Relaxed point defects in P2O3 (P21)

Each is one defect in a periodic cell, named by the atoms that it adds and removes. Nearby atoms may have rearranged, and its site needn't be the most stable one. Unless it was free, the lattice is the bulk crystal's, which may come from another functional.

O in place of one P atom (O121P79, charge -1), loosely relaxed in r2SCAN+rVV10:
200
Lattice="9.7933 -6.8015 -0.159 9.7933 6.8015 -0.159 -1.221 0 21.6935" pbc="T T T"
O 11.019 -3.154 0.022
P 13.469 -1.268 -0.011
O 11.021 3.646 0.026
O 6.121 -3.153 0.105
P 8.571 -1.268 0.077
O 6.124 3.646 0.096
P 8.573 5.535 0.066
P 3.672 -1.266 0.153
O 15.926 1.161 0.59
O 11.027 -5.641 0.663
O 6.132 1.16 0.745
O 11.034 1.16 0.674
O 17.154 -1.288 0.914
O 9.813 -1.287 1.045
O 12.259 -1.287 0.997
O 14.709 -1.289 0.959
O 9.811 5.514 1.038
O 4.914 -1.286 1.122
O 7.36 -1.286 1.086
P 15.937 -2.234 1.208
O 2.463 -1.286 1.163
P 11.041 -2.232 1.293
P 11.038 4.569 1.295
P 6.141 -2.232 1.376
O 13.494 -3.955 1.522
O 13.477 2.843 1.544
O 8.587 -3.943 1.616
O 8.604 2.827 1.605
O 11.065 -2.831 2.614
O 11.055 3.973 2.618
O 6.158 -2.83 2.697
O 6.167 3.967 2.687
P 8.609 -4.556 2.934
P 8.614 2.226 2.929
P 13.5 2.24 2.866
P 3.717 2.236 3.001
O 14.729 1.296 3.098
O 17.185 1.299 3.051
O 9.833 -5.506 3.159
O 4.939 1.285 3.238
O 7.394 1.28 3.197
O 9.837 1.282 3.187
O 12.288 1.288 3.152
O 2.498 1.292 3.271
O 13.517 -1.166 3.525
O 8.633 -1.165 3.617
O 8.609 5.631 3.589
O 3.728 -1.166 3.686
P 11.081 -5.579 4.129
O 13.537 -3.661 4.121
P 15.976 1.23 4.067
O 13.521 3.146 4.144
O 8.633 -3.657 4.219
P 6.183 1.219 4.212
P 11.077 1.224 4.168
O 8.617 3.138 4.201
O 15.981 -0.308 4.387
O 6.188 -0.316 4.54
O 11.087 -0.308 4.508
P 13.537 -2.158 4.572
O 1.29 -0.316 4.599
P 8.632 4.644 4.641
P 8.643 -2.153 4.669
P 3.739 -2.148 4.743
O 11.103 -4.653 5.23
O 15.995 2.155 5.169
O 6.202 2.149 5.31
O 11.091 2.158 5.262
O 14.773 -2.121 5.541
O 9.876 -2.125 5.642
O 12.332 -2.139 5.579
O 9.876 4.666 5.596
O 12.329 4.697 5.593
O 4.979 -2.12 5.707
O 7.434 -2.116 5.672
P 16.004 -1.145 5.747
O 7.434 4.682 5.659
P 11.09 5.661 5.813
P 11.116 -1.165 5.857
P 6.207 -1.142 5.909
O 16.022 -0.388 6.963
O 6.221 -0.371 7.115
O 11.156 -0.44 7.092
O 1.276 -0.37 7.177
P 8.65 -0.426 9.622
P 7.215 1.318 9.631
P 17.058 1.312 9.56
P 8.736 -3.82 9.708
P 12.511 -2.264 9.674
P 7.238 -2.149 9.705
P 3.525 -0.406 9.651
P 13.686 -0.355 9.688
P 12.19 1.268 9.679
P 8.692 2.973 9.71
P 13.571 2.99 9.701
P 12.054 4.59 9.67
P 8.673 6.354 9.717
P 2.098 1.197 9.756
P 7.221 4.657 9.758
O 13.807 -3.217 10.093
P 11.248 -2.177 11.61
P 9.766 -0.506 11.604
P 4.696 -0.356 11.582
P 16.168 1.345 11.621
P 6.08 1.368 11.567
P 9.776 -3.858 11.71
P 6.237 -2.004 11.71
P 14.719 -0.332 11.679
P 11.163 1.209 11.673
P 9.679 2.897 11.735
P 4.761 3.181 11.696
P 11.079 4.631 11.707
P 4.886 -3.775 11.829
P 1.327 1.142 11.768
P 6.364 4.744 11.83
P 9.566 6.282 11.767
O 12.162 -3.772 14.246
O 7.233 3.007 14.328
O 12.144 3.03 14.256
O 7.248 -3.729 14.357
P 12.162 -4.536 15.457
P 7.257 2.256 15.546
P 12.157 2.266 15.467
P 7.262 -4.517 15.553
O 15.829 1.307 15.623
O 8.488 -5.5 15.744
O 10.931 1.293 15.709
O 13.385 1.289 15.671
O 3.592 1.284 15.832
O 6.036 1.281 15.797
O 8.49 1.285 15.752
O 1.138 1.297 15.855
O 12.162 -1.237 16.047
O 7.266 -1.238 16.146
O 7.264 5.56 16.121
O 2.376 -1.239 16.21
P 14.626 1.261 16.634
P 9.729 -5.539 16.708
P 9.727 1.257 16.719
O 12.178 -3.702 16.822
P 4.828 1.253 16.801
O 12.176 3.098 16.831
O 7.281 -3.702 16.928
O 7.279 3.097 16.905
P 12.183 -2.166 17.145
O 14.637 -0.245 17.075
P 7.286 -2.165 17.247
O 4.834 -0.251 17.249
O 9.736 -0.248 17.165
P 7.285 4.635 17.223
P 2.39 -2.166 17.311
O -0.06 -0.245 17.309
O 14.639 2.245 17.69
O 9.749 -4.556 17.764
O 9.741 2.244 17.771
O 4.845 2.243 17.85
O 13.429 -2.098 18.116
O 8.533 -2.098 18.216
O 10.974 -2.101 18.164
O 6.075 4.702 18.24
O 8.53 4.703 18.194
O 10.969 4.705 18.162
O 3.632 -2.103 18.289
O 6.074 -2.099 18.26
P 9.76 -1.152 18.445
P 14.653 -1.151 18.355
P 9.752 5.654 18.432
P 4.854 -1.154 18.529
O 17.095 0.576 18.596
O 12.202 0.577 18.677
O 2.407 0.571 18.837
O 7.308 0.568 18.763
O 14.67 -0.546 19.676
O 4.87 -0.546 19.849
O 9.782 -0.545 19.766
O -0.025 -0.541 19.912
P 12.222 1.17 20.001
P 7.323 -5.63 20.078
P 7.326 1.167 20.085
P 2.426 1.169 20.16
O 8.551 -4.685 20.329
O 11.003 -4.686 20.292
O 8.553 2.112 20.338
O 11.004 2.114 20.297
O 13.448 2.116 20.255
O 6.106 -4.685 20.375
O 3.654 2.113 20.41
O 6.107 2.112 20.373
O 12.232 -2.24 20.623
O 7.333 -2.241 20.711
O 7.337 4.562 20.7
O 2.434 -2.24 20.787
O 17.139 0.247 21.188
P 14.689 2.135 21.224
P 9.791 -4.667 21.299
O 12.244 0.246 21.27
P 9.795 2.132 21.308
O 2.445 0.247 21.431
O 7.344 0.245 21.356
P 4.896 2.132 21.379

O in place of one P atom (O121P79, charge -3, atomic moments summing to 1.7 μB), loosely relaxed in r2SCAN+rVV10:
200
Lattice="9.7933 -6.8015 -0.159 9.7933 6.8015 -0.159 -1.221 0 21.6935" pbc="T T T"
O 11 -5.695 -0.051
O 11.013 3.667 -0.058
P 8.557 5.61 -0.126
P 3.676 -1.189 -0.044
O 6.128 -3.154 0.067
P 13.397 -1.293 0.085
O 6.109 3.647 0.068
P 8.64 -1.295 0.162
O 11.021 -3.228 0.297
O 15.964 1.207 0.606
O 11.028 1.23 0.718
O 17.172 -1.253 0.783
O 6.09 1.207 0.768
O 9.798 5.562 0.888
O 4.89 -1.252 0.984
O 14.723 -1.278 0.989
O 2.472 -1.246 1.012
P 15.972 -2.195 1.137
O 7.344 -1.279 1.11
O 11.074 -5.675 1.164
O 9.787 -1.228 1.2
O 12.285 -1.228 1.161
P 11.034 4.651 1.156
P 6.1 -2.195 1.298
P 11.04 -2.298 1.399
O 13.465 2.847 1.443
O 8.619 2.843 1.519
O 8.565 -3.808 1.731
O 13.531 -3.799 1.661
O 11.054 4.095 2.509
O 6.036 -2.761 2.648
O 6.29 4.044 2.645
P 13.507 2.309 2.781
O 11.063 -2.623 2.859
P 8.627 2.307 2.858
P 8.609 -4.389 3.044
O 12.304 1.365 3.14
O 14.743 1.395 3.101
P 3.741 2.416 3.131
O 7.403 1.394 3.223
O 9.841 1.364 3.177
O 17.207 1.434 3.181
O 9.838 -5.308 3.374
O 4.945 1.438 3.385
O 2.525 1.496 3.503
O 3.705 -0.994 3.65
O 8.66 5.807 3.565
O 8.587 -0.97 3.746
O 13.574 -0.97 3.667
O 13.498 3.273 4.029
P 11.087 1.338 4.126
P 15.948 1.362 4.104
O 8.681 3.273 4.103
P 11.09 -5.376 4.31
O 8.571 -3.488 4.345
O 13.617 -3.486 4.273
P 6.232 1.36 4.267
O 15.986 -0.179 4.446
O 11.093 -0.185 4.531
P 3.735 -2.04 4.637
O 6.201 -0.18 4.609
P 8.661 4.761 4.552
P 13.565 -1.987 4.683
O 1.3 -0.135 4.735
P 8.63 -1.99 4.758
O 11.103 2.275 5.224
O 15.893 2.253 5.238
O 6.328 2.25 5.399
O 11.106 -4.532 5.48
O 12.343 4.774 5.531
O 4.98 -2.049 5.614
O 7.442 4.745 5.559
O 9.872 4.78 5.576
O 9.877 -1.968 5.731
O 12.348 -1.968 5.691
O 14.785 -1.927 5.707
O 7.441 -1.94 5.816
P 16.088 -1.038 5.762
P 6.149 -1.039 5.929
P 11.115 -0.998 5.878
P 1.322 -1.084 5.988
O 16.28 -0.336 7.005
O 11.137 -0.248 7.107
O 6.022 -0.338 7.181
O 1.35 -0.467 7.289
P 13.557 -0.506 9.587
P 17.01 1.237 9.59
P 7.221 -2.23 9.745
P 12.125 -2.227 9.662
P 8.655 -0.511 9.661
P 7.231 1.227 9.729
P 12.134 1.233 9.665
P 13.599 2.906 9.709
P 7.234 4.575 9.75
P 12.116 4.575 9.675
P 8.653 6.308 9.68
P 8.7 -3.906 9.771
P 3.755 -0.51 9.752
P 2.329 1.225 9.825
P 3.803 2.895 9.839
P 8.709 2.896 9.764
P 14.592 -0.502 11.598
P 16.072 1.16 11.638
P 11.17 -2.171 11.704
P 9.692 -0.498 11.671
P 11.168 1.163 11.698
P 14.645 2.898 11.71
P 11.173 4.619 11.72
P 9.695 6.297 11.682
P 9.735 -3.892 11.784
P 6.268 -2.165 11.784
P 4.791 -0.49 11.762
P 6.271 1.168 11.767
P 4.844 2.897 11.849
P 9.739 2.896 11.778
P 6.273 4.621 11.786
P 1.366 1.173 11.86
O 12.257 -3.885 14.22
O 11.987 2.846 14.214
O 7.083 -3.871 14.317
O 7.334 2.839 14.276
P 7.189 -4.616 15.548
P 12.098 2.172 15.483
O 8.447 -5.587 15.61
O 15.79 1.183 15.648
O 13.369 1.251 15.618
P 2.412 2.181 15.619
P 7.291 2.17 15.552
O 1.161 1.204 15.733
O 6.038 1.234 15.747
O 3.617 1.186 15.839
O 8.493 1.185 15.812
O 10.921 1.172 15.792
O 2.462 -1.326 16.048
O 7.149 5.477 15.967
O 7.317 -1.365 16.141
O 12.087 -1.366 16.052
P 9.716 -5.46 16.561
P 14.573 1.19 16.659
O 12.209 -3.798 16.801
P 4.86 1.185 16.817
P 9.716 1.154 16.82
O 7.29 3.074 16.839
O 12.145 3.074 16.771
O 7.231 -3.8 16.891
O 14.489 -0.298 17.097
P 7.235 4.633 17.134
P 12.155 -2.26 17.185
P 2.413 -2.168 17.219
O 9.731 -4.227 17.287
P 7.294 -2.262 17.274
O 4.944 -0.305 17.254
O 9.717 -0.332 17.259
O -0.075 -0.058 17.398
O 14.556 2.239 17.641
O 4.909 2.232 17.8
O 9.729 2.208 17.8
O 8.528 4.745 18.007
O 10.941 4.746 17.971
O 13.422 -2.195 18.098
O 6.042 4.649 18.149
O 3.636 -2.151 18.198
O 6.056 -2.197 18.229
O 10.978 -2.18 18.214
O 8.505 -2.183 18.261
P 14.631 -1.216 18.381
O 16.7 0.338 18.449
P 9.74 5.667 18.382
P 9.746 -1.278 18.541
P 4.857 -1.219 18.543
O 2.751 0.354 18.677
O 12.187 0.523 18.714
O 7.305 0.52 18.794
O 8.407 -4.694 19.66
O 11.109 -4.672 19.657
O 14.584 -0.704 19.733
P 7.285 -5.595 19.762
O 9.768 -0.628 19.832
O -0.033 -0.713 19.914
O 4.936 -0.693 19.887
P 2.431 1.218 19.851
P 12.207 1.118 20.044
P 7.328 1.117 20.124
O 5.989 -4.727 20.251
O 3.76 2.07 20.285
O 8.564 2.069 20.32
O 10.98 2.071 20.281
O 13.396 2.091 20.292
O 6.151 2.09 20.411
O 7.33 4.558 20.58
O 2.431 -2.241 20.661
O 12.196 -2.242 20.7
O 7.363 -2.246 20.779
O 17.137 0.279 20.979
O 2.428 0.282 21.226
P 14.711 2.121 21.181
O 12.212 0.234 21.319
P 4.863 2.12 21.341
P 9.788 2.137 21.295
O 7.368 0.231 21.397
